Relaxed structures from a DFT study of interstitial H near the interface of GeO2 on Ge(001)

They can include metastable forms and reference structures, such as a clean host or a free molecule. Learned potentials proposed many of the starting structures, and made any amorphous part.

A periodic cell (Ge124H7O63, charge -1), relaxed in r2SCAN:
194
Lattice="11.3532 0 0 0 11.3532 0 0.4811 -0.3806 28.5721" pbc="T T T"
O 5.026 4.833 0.108
H 4.381 9.298 0.062
O 5.806 0.568 0.573
O 3.178 2.833 0.819
O 8.593 8.241 0.782
H 11.163 5.426 1.006
Ge 7.225 1.374 1.307
Ge 2.052 7.449 1.273
Ge 9.777 9.486 1.31
Ge 1.988 1.658 1.451
Ge 4.297 4.035 1.515
Ge 10.2 4.364 1.533
Ge 3.886 9.182 1.486
Ge 7.471 7.125 1.662
Ge 0.214 8.407 2.647
Ge 8.619 11.2 2.65
Ge 2.96 5.644 2.743
Ge 3.074 11.187 2.712
Ge 0.199 2.758 2.765
Ge 5.934 2.795 2.829
Ge 5.753 8.366 2.863
Ge 8.764 5.607 3.028
Ge 10.087 1.269 4.094
Ge 4.51 1.265 4.165
Ge 1.572 4.211 4.199
Ge 1.54 9.884 4.15
Ge 7.207 9.871 4.177
Ge 7.28 4.175 4.316
Ge 4.414 6.914 4.279
Ge 10.241 7.062 4.267
Ge 3.041 2.735 5.539
Ge 8.727 2.697 5.607
Ge 2.978 8.427 5.586
Ge 8.7 8.47 5.575
Ge 0.13 11.26 5.595
Ge 0.223 5.599 5.691
Ge 5.834 5.551 5.715
Ge 5.873 11.265 5.667
Ge 1.585 1.342 6.971
Ge 10.123 4.151 7.031
Ge 7.295 7.034 7.013
Ge 4.419 9.827 7.021
Ge 7.305 1.318 7.07
Ge 4.417 4.109 7.076
Ge 1.63 7.014 7.09
Ge 10.087 9.857 7.059
Ge 2.992 -0.086 8.397
Ge 0.199 2.747 8.442
Ge 8.692 5.589 8.416
Ge 5.861 8.422 8.444
Ge 8.699 -0.084 8.511
Ge 5.866 2.719 8.478
Ge 3.037 5.57 8.5
Ge 0.163 8.418 8.466
Ge 1.607 9.852 9.844
Ge 4.405 1.3 9.855
Ge 10.144 1.352 9.897
Ge 1.597 4.146 9.906
Ge 7.285 4.188 9.851
Ge 4.48 6.996 9.898
Ge 10.094 6.975 9.875
Ge 7.261 9.829 9.9
Ge 0.202 -0.109 11.278
Ge 5.791 -0.117 11.281
Ge 3.032 2.718 11.318
Ge 8.723 2.82 11.277
Ge 5.885 5.559 11.318
Ge 11.536 5.585 11.302
Ge 3.024 8.434 11.264
Ge 8.696 8.406 11.305
Ge 7.212 1.396 12.574
Ge 1.631 1.262 12.736
Ge 4.444 4.155 12.747
Ge 1.559 7.081 12.678
Ge 10.201 9.778 12.688
Ge 10.14 4.191 12.781
Ge 7.285 6.976 12.753
Ge 4.394 9.834 12.764
Ge 8.65 -0.073 13.819
Ge 11.577 2.687 14.123
Ge 2.973 5.634 14.051
Ge 5.799 8.365 14.143
Ge 5.85 2.693 14.166
Ge 8.701 5.599 14.226
Ge 11.365 8.19 14.236
Ge 2.98 -0.149 14.275
Ge 10.057 1.175 15.336
Ge 7.35 9.854 15.284
Ge 1.643 4.175 15.487
Ge 4.503 1.232 15.648
Ge 7.282 4.116 15.573
Ge 4.298 7.001 15.607
Ge 1.529 9.672 15.611
Ge 9.641 6.619 16.268
Ge 9.189 8.978 16.609
Ge 10.957 10.737 16.703
Ge 8.976 2.78 16.785
Ge 3.326 3.033 16.898
Ge 5.648 5.429 16.883
Ge 6.035 11.099 16.878
Ge 11.381 5.125 17.049
Ge 2.933 8.391 17.226
O 10.396 3.666 17.32
H 8.603 6.045 17.295
O 4.503 4.221 17.524
H 6.889 0.596 17.814
O 6.242 6.476 18.209
O 8.371 9.066 18.225
O 10.827 0.15 18.332
O 8.406 2.111 18.341
O 2.497 2.506 18.386
H 0.637 5.367 18.419
Ge 4.682 9.708 18.362
O 2.03 7.403 18.492
O 3.961 -0.252 19.212
O 10.616 7.548 19.276
O 6.776 3.95 19.57
Ge 0.922 7.987 19.725
Ge 9.162 8.491 19.665
O 5.46 8.771 19.674
O 1.133 9.722 19.668
Ge 8.257 3.015 19.812
Ge 6.323 7.254 19.77
Ge 11.115 10.796 19.89
Ge 2.637 2.992 20.051
O 9.675 3.979 20.129
O 3.87 4.208 20.274
O 7.944 7.513 20.427
O 1.176 3.794 20.55
O 9.771 9.871 20.569
Ge 5.527 4.434 20.72
Ge 3.996 0.238 20.871
O 11.57 0.726 20.953
O 5.675 6.154 20.993
O 2.929 1.597 21.059
O 8.057 1.938 21.173
O 5.631 0.678 21.326
Ge 10.965 3.882 21.302
O 1.215 7.529 21.394
O 3.505 10.254 21.874
Ge 6.576 1.919 22.102
O 10.84 5.402 22.114
O 5.87 3.522 22.177
Ge 11.262 1.083 22.633
O 10.681 2.725 22.573
O 5.697 8.441 22.567
Ge 0.407 6.726 22.732
O 10.084 -0.031 23.224
Ge 4.423 9.521 23.155
O 3.417 2.849 23.614
O 10.447 7.574 23.582
O 1.3 0.985 23.691
O 6.984 1.537 23.74
O 7.705 6.43 23.683
Ge 6.114 7.186 23.745
O 1.697 6.272 23.834
O 4.665 6.156 23.926
H 3.922 3.575 24.002
O 3.221 8.644 24.072
O 5.025 10.833 24.148
Ge 3.175 6.953 24.507
Ge 6.565 0.106 24.638
Ge 2.106 2.251 24.59
Ge 9.242 6.739 24.578
O 7.93 10.363 24.602
Ge 9.533 -0.274 24.871
O 0.991 3.564 24.864
O 10.04 5.264 25.094
O 6.025 8.229 25.166
O 10.476 9.791 25.556
H 9.51 0.989 25.708
O 2.799 1.546 26.033
Ge 11.241 4.33 25.965
O 8.74 7.643 26.006
O 3.081 6.715 26.24
O 6.428 0.683 26.286
Ge 7.098 8.016 26.515
O 1.702 10.215 26.463
O 10.391 3.023 26.781
O 0.465 7.748 26.895
Ge 11.533 9.465 26.88
Ge 2.662 0.17 27.082
O 0.863 5.125 27.192
O 6.406 6.613 27.283
Ge 1.749 6.646 27.408
O 6.92 9.463 27.483
O 4.203 10.781 27.457
Ge 5.945 10.942 27.549
O 8.14 4.369 27.653
Ge 9.374 3.236 28.211
Ge 6.968 5.423 28.446
O 10.818 9.936 28.411
O 1.79 0.656 28.518
O 8.614 1.664 28.504

A periodic cell (Ge124H7O63, charge -1), relaxed in r2SCAN:
194
Lattice="11.3532 0 0 0 11.3532 0 0.4811 -0.3806 28.5721" pbc="T T T"
O 5.001 4.826 0.103
H 4.336 9.29 0.058
O 5.819 0.541 0.56
O 3.157 2.821 0.815
O 8.574 8.23 0.771
H 11.142 5.429 1.021
Ge 7.221 1.361 1.31
Ge 2.039 7.429 1.295
Ge 9.76 9.471 1.303
Ge 1.972 1.646 1.456
Ge 4.278 4.022 1.512
Ge 10.181 4.359 1.532
Ge 3.861 9.172 1.489
Ge 7.446 7.116 1.647
Ge 0.188 8.39 2.651
Ge 3.048 11.175 2.719
Ge 8.604 11.182 2.652
Ge 0.173 2.746 2.76
Ge 5.911 2.777 2.824
Ge 2.942 5.624 2.755
Ge 5.73 8.354 2.856
Ge 8.729 5.594 3.018
Ge 10.062 1.26 4.093
Ge 4.484 1.252 4.166
Ge 1.542 4.193 4.201
Ge 1.51 9.874 4.15
Ge 7.18 9.857 4.175
Ge 7.25 4.164 4.31
Ge 4.391 6.906 4.279
Ge 10.204 7.043 4.264
Ge 3.011 2.719 5.542
Ge 8.694 2.686 5.603
Ge 2.948 8.418 5.582
Ge 8.665 8.453 5.575
Ge 0.1 11.251 5.594
Ge 5.805 5.539 5.71
Ge 0.185 5.581 5.689
Ge 5.844 11.25 5.668
Ge 1.552 1.329 6.977
Ge 10.082 4.136 7.037
Ge 7.255 7.021 7.018
Ge 4.382 9.818 7.024
Ge 10.053 9.845 7.049
Ge 7.271 1.31 7.065
Ge 4.388 4.098 7.068
Ge 1.593 7.004 7.077
Ge 2.957 -0.096 8.408
Ge 0.161 2.733 8.447
Ge 8.646 5.575 8.425
Ge 5.818 8.413 8.449
Ge 8.659 -0.102 8.498
Ge 5.829 2.708 8.475
Ge 2.998 5.561 8.479
Ge 11.479 8.407 8.453
Ge 1.564 9.83 9.846
Ge 4.364 1.301 9.86
Ge 10.095 1.327 9.889
Ge 1.562 4.15 9.889
Ge 7.233 4.176 9.862
Ge 4.428 6.978 9.893
Ge 10.053 6.98 9.865
Ge 7.211 9.834 9.897
Ge 5.746 -0.115 11.292
Ge 11.518 -0.122 11.277
Ge 2.992 2.739 11.309
Ge 8.674 2.788 11.269
Ge 5.813 5.545 11.327
Ge 11.479 5.57 11.279
Ge 2.987 8.418 11.275
Ge 8.622 8.385 11.294
Ge 7.141 1.411 12.597
Ge 1.595 1.273 12.707
Ge 10.088 4.181 12.741
Ge 7.239 6.945 12.745
Ge 1.564 6.991 12.675
Ge 10.086 9.808 12.668
Ge 4.388 4.14 12.783
Ge 4.368 9.803 12.771
Ge 8.579 -0.037 13.867
Ge 11.512 2.679 14.084
Ge 11.534 8.403 14.124
Ge 2.961 -0.118 14.223
Ge 5.882 2.802 14.214
Ge 8.611 5.518 14.194
Ge 2.95 5.61 14.154
Ge 5.748 8.314 14.167
Ge 7.281 9.844 15.295
Ge 9.909 1.334 15.366
Ge 1.558 4.097 15.522
Ge 10.119 6.977 15.541
Ge 4.491 1.231 15.598
Ge 6.934 4.492 15.724
Ge 4.316 6.958 15.729
Ge 1.447 9.891 15.678
Ge 9.118 8.961 16.599
Ge 8.696 3.041 16.656
Ge 10.783 10.872 16.705
Ge 3.238 2.9 16.914
Ge 11.257 5.27 16.894
Ge 5.978 11.097 16.88
Ge 2.819 8.479 17.156
O 4.588 4.008 17.316
O 9.942 4.148 17.265
H 6.842 0.597 17.808
Ge 4.321 5.699 17.919
O 8.304 8.825 18.209
O 10.879 0.296 18.328
O 8.342 2.231 18.251
H 0.444 5.597 18.274
Ge 4.579 9.731 18.348
O 2.454 2.543 18.497
O 6.351 6.409 18.543
O 1.873 7.542 18.451
H 6.898 5.604 18.69
O 3.952 -0.214 19.25
O 10.558 7.604 19.465
Ge 9.124 8.589 19.723
O 5.286 8.725 19.695
Ge 8.469 3.022 19.775
O 7.132 4.218 19.789
Ge 0.88 8.079 19.785
O 1.083 9.813 19.776
Ge 11.1 10.932 19.887
O 10.028 3.748 20.037
Ge 2.794 2.987 20.14
Ge 6.303 7.386 20.084
O 4.209 4.049 20.176
O 9.656 10.089 20.457
O 7.908 7.769 20.674
O 1.466 3.9 20.806
Ge 4.083 0.224 20.915
Ge 5.75 4.43 20.885
O 11.59 0.839 20.97
O 8.185 1.914 21.103
O 3.063 1.609 21.169
O 5.752 0.616 21.31
O 5.752 6.152 21.253
Ge 11.159 3.871 21.355
O 1.258 7.574 21.427
O 3.556 10.249 21.905
Ge 6.742 1.824 22.081
O 10.868 5.427 22.051
O 6.034 3.425 22.27
O 5.706 8.402 22.546
Ge 11.325 1.112 22.676
O 10.793 2.773 22.662
Ge 0.421 6.739 22.728
O 10.153 -0.027 23.234
Ge 4.458 9.496 23.182
O 10.435 7.562 23.561
O 1.38 0.986 23.709
O 7.172 1.414 23.703
O 3.487 2.894 23.689
O 7.716 6.37 23.68
Ge 6.123 7.123 23.719
O 1.695 6.277 23.847
O 4.662 6.12 23.945
H 3.987 3.59 24.133
O 3.26 8.626 24.103
O 5.102 10.812 24.138
Ge 3.18 6.931 24.531
Ge 6.659 0.035 24.635
Ge 2.164 2.254 24.626
Ge 9.254 6.71 24.57
O 8.01 10.276 24.613
Ge 9.599 -0.325 24.876
O 1.045 3.558 24.912
O 10.085 5.247 25.068
O 6.055 8.201 25.12
O 10.556 9.739 25.529
H 9.555 0.923 25.733
Ge 11.256 4.311 25.979
O 8.751 7.606 26.001
O 2.841 1.53 26.063
O 6.501 0.642 26.269
O 3.085 6.679 26.259
Ge 7.102 7.981 26.49
O 1.741 10.178 26.483
O 10.38 3.01 26.774
O 0.481 7.718 26.924
Ge 11.566 9.435 26.896
Ge 2.689 0.143 27.096
O 0.857 5.102 27.224
O 6.395 6.576 27.24
Ge 1.759 6.613 27.438
O 4.24 10.76 27.425
O 6.92 9.42 27.467
Ge 5.977 10.917 27.535
O 8.117 4.343 27.644
Ge 9.364 3.226 28.207
Ge 6.947 5.407 28.431
O 10.806 9.919 28.4
O 1.8 0.615 28.523
O 8.616 1.65 28.51

A periodic cell (Ge124H7O63, charge -1), relaxed in r2SCAN:
194
Lattice="11.3532 0 0 0 11.3532 0 0.4811 -0.3806 28.5721" pbc="T T T"
O 4.965 4.835 0.081
H 4.313 9.255 0.051
O 5.946 0.324 0.498
O 3.124 2.82 0.806
O 8.544 8.258 0.758
H 11.096 5.429 0.996
Ge 7.221 1.305 1.266
Ge 2.036 7.419 1.301
Ge 9.747 9.476 1.287
Ge 1.931 1.652 1.448
Ge 4.257 4.019 1.488
Ge 10.136 4.364 1.522
Ge 3.834 9.175 1.482
Ge 7.387 7.129 1.554
Ge 0.166 8.378 2.629
Ge 3.006 11.175 2.706
Ge 8.606 11.183 2.655
Ge 5.883 2.736 2.767
Ge 0.14 2.761 2.75
Ge 2.934 5.618 2.755
Ge 5.705 8.354 2.832
Ge 8.658 5.608 2.966
Ge 4.449 1.25 4.144
Ge 10.046 1.268 4.093
Ge 1.476 9.866 4.137
Ge 1.513 4.199 4.191
Ge 10.148 7.041 4.227
Ge 7.156 9.856 4.154
Ge 7.21 4.144 4.262
Ge 4.377 6.91 4.269
Ge 2.978 2.721 5.527
Ge 8.661 2.693 5.583
Ge 2.921 8.417 5.568
Ge 8.633 8.454 5.561
Ge 11.43 11.249 5.586
Ge 5.812 11.25 5.644
Ge 5.783 5.526 5.686
Ge 0.138 5.588 5.663
Ge 1.526 1.329 6.967
Ge 7.233 1.317 7.045
Ge 4.346 4.113 7.05
Ge 10.046 4.142 7.023
Ge 7.23 7.01 7
Ge 4.352 9.823 7.009
Ge 10.016 9.851 7.036
Ge 1.547 7.01 7.057
Ge 2.928 -0.094 8.402
Ge 5.79 2.726 8.448
Ge 11.48 2.737 8.429
Ge 8.624 5.582 8.425
Ge 5.786 8.405 8.422
Ge 11.442 8.416 8.443
Ge 8.62 -0.095 8.484
Ge 2.95 5.57 8.468
Ge 4.334 1.322 9.836
Ge 7.186 4.19 9.846
Ge 1.522 9.837 9.839
Ge 10.057 1.338 9.875
Ge 1.517 4.153 9.883
Ge 4.378 7.001 9.879
Ge 10.032 6.988 9.875
Ge 7.18 9.821 9.873
Ge 5.72 -0.103 11.241
Ge 8.626 2.801 11.246
Ge 11.475 -0.113 11.268
Ge 2.947 2.739 11.299
Ge 5.764 5.569 11.309
Ge 11.459 5.581 11.3
Ge 2.945 8.44 11.279
Ge 8.595 8.396 11.298
Ge 7.132 1.377 12.56
Ge 1.537 1.284 12.707
Ge 10.005 4.207 12.73
Ge 1.568 6.99 12.712
Ge 7.154 6.996 12.738
Ge 10.059 9.82 12.679
Ge 4.31 9.891 12.737
Ge 4.34 4.161 12.757
Ge 8.556 -0.033 13.898
Ge 11.438 2.699 14.047
Ge 5.799 2.731 14.104
Ge 5.692 8.436 14.12
Ge 11.51 8.401 14.13
Ge 2.939 5.585 14.223
Ge 8.561 5.6 14.186
Ge 2.902 -0.082 14.262
Ge 7.232 9.884 15.338
Ge 9.954 1.288 15.381
Ge 1.443 4.091 15.509
Ge 4.414 1.332 15.617
Ge 7.048 4.232 15.57
Ge 10.066 7.023 15.561
Ge 4.222 7.174 15.704
Ge 1.453 9.823 15.726
Ge 8.762 2.95 16.701
Ge 9.063 8.981 16.665
Ge 10.815 10.843 16.735
O 5.548 6.804 16.819
Ge 5.909 -0.155 16.855
Ge 3.185 3.082 16.904
Ge 11.191 5.297 16.888
O 4.129 4.563 16.995
O 9.843 4.221 17.287
Ge 2.83 8.467 17.339
Ge 5.77 5.168 17.61
H 6.792 0.693 17.772
H 0.408 5.637 18.25
O 10.988 0.338 18.318
O 8.308 2.279 18.308
O 8.288 8.73 18.265
Ge 4.586 9.892 18.423
O 2.668 2.679 18.563
O 1.955 7.417 18.573
O 3.827 -0.048 19.222
H 5.738 6.811 19.477
O 10.526 7.568 19.548
O 1.106 9.719 19.638
Ge 8.646 3.026 19.84
Ge 0.865 8.002 19.827
Ge 9.111 8.607 19.797
O 5.521 9.348 19.84
Ge 11.204 10.917 19.856
O 10.316 3.523 19.968
O 7.495 4.339 20.09
Ge 3.057 3.152 20.191
O 4.466 4.226 20.193
O 9.724 10.138 20.398
Ge 6.155 7.837 20.529
Ge 4.168 0.284 20.892
O 1.685 4.008 20.863
O 7.886 8.01 20.875
O 0.48 0.714 20.985
Ge 6.009 4.418 21.023
O 8.348 1.822 21.088
O 3.319 1.77 21.221
O 5.878 0.496 21.257
Ge 11.362 3.818 21.334
O 1.245 7.583 21.487
O 6.074 6.014 21.739
O 3.566 10.328 21.89
Ge 6.887 1.688 22.033
O 10.921 5.354 22.003
O 6.091 3.221 22.277
O 5.578 8.242 22.297
O 10.994 2.705 22.628
Ge 11.488 1.034 22.669
Ge 0.397 6.684 22.747
Ge 4.47 9.445 23.082
O 10.287 -0.087 23.211
Ge 6.11 6.715 23.449
O 10.375 7.474 23.529
O 7.333 1.25 23.648
O 1.523 0.925 23.728
O 3.584 2.913 23.786
O 7.756 6.065 23.755
O 4.545 5.947 23.935
O 1.644 6.258 23.909
O 3.284 8.558 23.984
H 3.892 3.769 24.113
O 5.228 10.648 24.083
Ge 3.17 6.892 24.52
Ge 6.766 -0.087 24.592
Ge 9.245 6.583 24.566
O 8.117 10.157 24.6
Ge 2.245 2.229 24.651
O 6.093 7.99 24.738
Ge 9.698 10.937 24.835
O 1.08 3.487 24.935
O 10.185 5.208 25.105
O 10.66 9.648 25.486
H 9.639 0.824 25.707
O 8.708 7.536 25.949
Ge 11.326 4.261 26.016
O 2.875 1.481 26.095
O 6.527 0.549 26.206
Ge 6.998 7.845 26.223
O 3.086 6.779 26.265
O 1.784 10.083 26.56
O 10.418 2.982 26.813
Ge 11.576 9.38 26.922
O 6.308 6.449 27.023
Ge 2.676 0.11 27.126
O 11.796 7.662 27.057
O 0.967 5.043 27.237
O 6.714 9.249 27.222
Ge 1.789 6.595 27.46
O 4.236 10.79 27.507
Ge 5.975 10.825 27.459
O 8.092 4.311 27.613
Ge 9.343 3.211 28.195
Ge 6.898 5.412 28.31
O 10.759 9.931 28.375
O 1.753 0.607 28.526
O 8.6 1.63 28.479

A periodic cell (Ge124H7O63, net moment 1 μB), relaxed in r2SCAN:
194
Lattice="11.3532 0 0 0 11.3532 0 0.4811 -0.3806 28.5721" pbc="T T T"
O 4.961 4.819 0.104
H 4.281 9.329 0.058
O 5.773 0.538 0.526
O 3.122 2.8 0.822
O 8.555 8.214 0.767
H 11.116 5.41 1.015
Ge 7.178 1.341 1.287
Ge 2.007 7.427 1.282
Ge 9.737 9.457 1.303
Ge 1.946 1.619 1.467
Ge 4.241 4.007 1.507
Ge 10.146 4.347 1.525
Ge 3.826 9.169 1.491
Ge 7.414 7.102 1.626
Ge 8.559 11.163 2.64
Ge 0.132 2.724 2.748
Ge 2.9 5.61 2.742
Ge 0.156 8.37 2.652
Ge 3.014 11.156 2.74
Ge 5.873 2.752 2.813
Ge 5.697 8.334 2.845
Ge 8.691 5.578 3.009
Ge 10.021 1.236 4.082
Ge 4.454 1.232 4.171
Ge 1.503 4.171 4.19
Ge 1.473 9.847 4.157
Ge 7.144 9.833 4.169
Ge 7.213 4.138 4.297
Ge 4.353 6.884 4.266
Ge 10.166 7.02 4.261
Ge 2.968 2.694 5.535
Ge 8.653 2.659 5.595
Ge 2.911 8.387 5.581
Ge 8.625 8.426 5.572
Ge 11.409 11.224 5.587
Ge 5.762 5.508 5.696
Ge 0.143 5.551 5.684
Ge 5.808 11.221 5.667
Ge 1.51 1.297 6.97
Ge 10.039 4.106 7.032
Ge 7.211 6.985 7.006
Ge 4.345 9.787 7.022
Ge 10.014 9.817 7.047
Ge 7.233 1.28 7.062
Ge 4.343 4.069 7.061
Ge 1.551 6.97 7.074
Ge 11.464 2.693 8.438
Ge 8.601 5.543 8.418
Ge 5.774 8.368 8.442
Ge 2.913 11.221 8.402
Ge 5.784 2.676 8.466
Ge 2.951 5.521 8.477
Ge 11.439 8.376 8.45
Ge 8.618 11.218 8.496
Ge 1.525 9.793 9.847
Ge 4.328 1.259 9.851
Ge 10.05 1.291 9.892
Ge 1.51 4.102 9.881
Ge 7.186 4.141 9.855
Ge 4.379 6.938 9.89
Ge 10.006 6.947 9.861
Ge 7.178 9.78 9.882
Ge 2.937 2.681 11.296
Ge 8.615 2.75 11.266
Ge 5.769 5.509 11.324
Ge 11.428 5.529 11.268
Ge 2.941 8.371 11.276
Ge 8.59 8.353 11.302
Ge 5.708 11.172 11.267
Ge 11.47 11.19 11.276
Ge 7.109 1.327 12.576
Ge 1.546 1.218 12.709
Ge 10.028 4.146 12.734
Ge 7.172 6.933 12.745
Ge 1.494 6.955 12.671
Ge 10.049 9.777 12.689
Ge 4.315 4.11 12.754
Ge 4.335 9.755 12.76
Ge 8.547 -0.076 13.906
Ge 5.717 2.632 14.124
Ge 11.476 2.659 14.059
Ge 2.87 5.558 14.141
Ge 11.477 8.345 14.147
Ge 8.623 5.582 14.181
Ge 5.731 8.315 14.196
Ge 2.907 11.141 14.21
Ge 9.992 1.23 15.366
Ge 7.266 9.825 15.369
Ge 1.476 4.072 15.525
Ge 7.141 4.104 15.462
Ge 4.373 1.143 15.618
Ge 10.076 6.985 15.647
Ge 4.226 6.95 15.676
Ge 1.504 9.722 15.7
Ge 8.802 2.856 16.73
Ge 9.132 9.016 16.705
Ge 10.912 10.809 16.728
Ge 3.131 2.858 16.885
Ge 11.213 5.242 16.938
Ge 5.554 5.286 16.907
Ge 5.932 11.102 16.904
O 4.499 3.901 17.256
O 9.813 4.201 17.256
Ge 2.892 8.364 17.297
H 6.771 0.666 17.791
O 11.043 0.308 18.311
O 8.361 2.186 18.331
H 0.399 5.529 18.324
O 8.419 9.128 18.348
Ge 4.606 9.755 18.447
O 2.451 2.559 18.506
O 1.973 7.355 18.527
O 6.859 6.795 18.689
H 7.279 5.937 18.891
O 3.933 -0.157 19.259
O 10.576 7.646 19.448
O 1.239 9.722 19.577
O 7.176 4.296 19.715
Ge 8.495 3.09 19.811
Ge 0.925 8.012 19.784
Ge 9.237 8.743 19.839
O 5.334 8.851 19.812
Ge 11.363 10.939 19.861
O 10.087 3.77 20.004
O 4.206 4.334 20.038
Ge 2.888 3.156 20.086
Ge 6.462 7.597 20.227
O 9.944 10.171 20.554
O 1.518 4.014 20.744
Ge 5.767 4.566 20.775
Ge 4.133 0.335 20.913
O 8.005 8.121 20.903
O 0.621 0.764 20.967
O 3.29 1.837 21.153
O 8.204 2.044 21.175
O 5.825 0.645 21.285
Ge 11.228 3.894 21.325
O 5.892 6.255 21.264
O 1.238 7.614 21.459
O 3.561 10.38 21.911
Ge 6.708 1.933 22.073
O 5.947 3.512 22.141
O 10.886 5.419 22.07
O 5.699 8.461 22.528
Ge 11.553 1.092 22.641
O 10.905 2.709 22.556
Ge 0.41 6.75 22.756
O 10.401 -0.066 23.203
Ge 4.461 9.573 23.165
O 10.423 7.573 23.574
O 1.595 1.056 23.687
O 7.068 1.585 23.726
O 7.707 6.391 23.661
Ge 6.119 7.159 23.684
O 3.571 3.044 23.811
O 4.65 6.172 23.92
O 1.695 6.314 23.868
O 3.257 8.685 24.065
O 5.124 10.863 24.137
H 4.024 3.774 24.25
O 8.054 10.412 24.43
Ge 3.183 6.995 24.52
Ge 6.68 0.125 24.596
Ge 9.233 6.717 24.571
Ge 2.237 2.346 24.68
Ge 9.654 -0.255 24.785
O 0.994 3.552 24.891
O 10.062 5.249 25.058
O 6.068 8.233 25.091
H 9.612 1.037 25.575
O 10.424 9.773 25.601
Ge 11.239 4.329 25.976
O 8.726 7.587 26.013
O 2.835 1.628 26.155
O 6.557 0.635 26.265
O 3.093 6.746 26.251
O 1.66 10.289 26.391
Ge 7.074 7.968 26.482
O 10.372 3.03 26.786
O 0.49 7.773 26.885
Ge 11.537 9.486 26.886
Ge 2.681 0.165 27.078
O 0.855 5.139 27.198
O 6.349 6.563 27.218
O 4.229 10.738 27.328
Ge 1.748 6.656 27.409
O 6.896 9.402 27.464
Ge 5.964 10.906 27.493
O 8.074 4.324 27.635
Ge 9.33 3.221 28.2
Ge 6.906 5.397 28.41
O 10.832 9.918 28.434
O 1.812 0.535 28.547
O 8.599 1.638 28.512
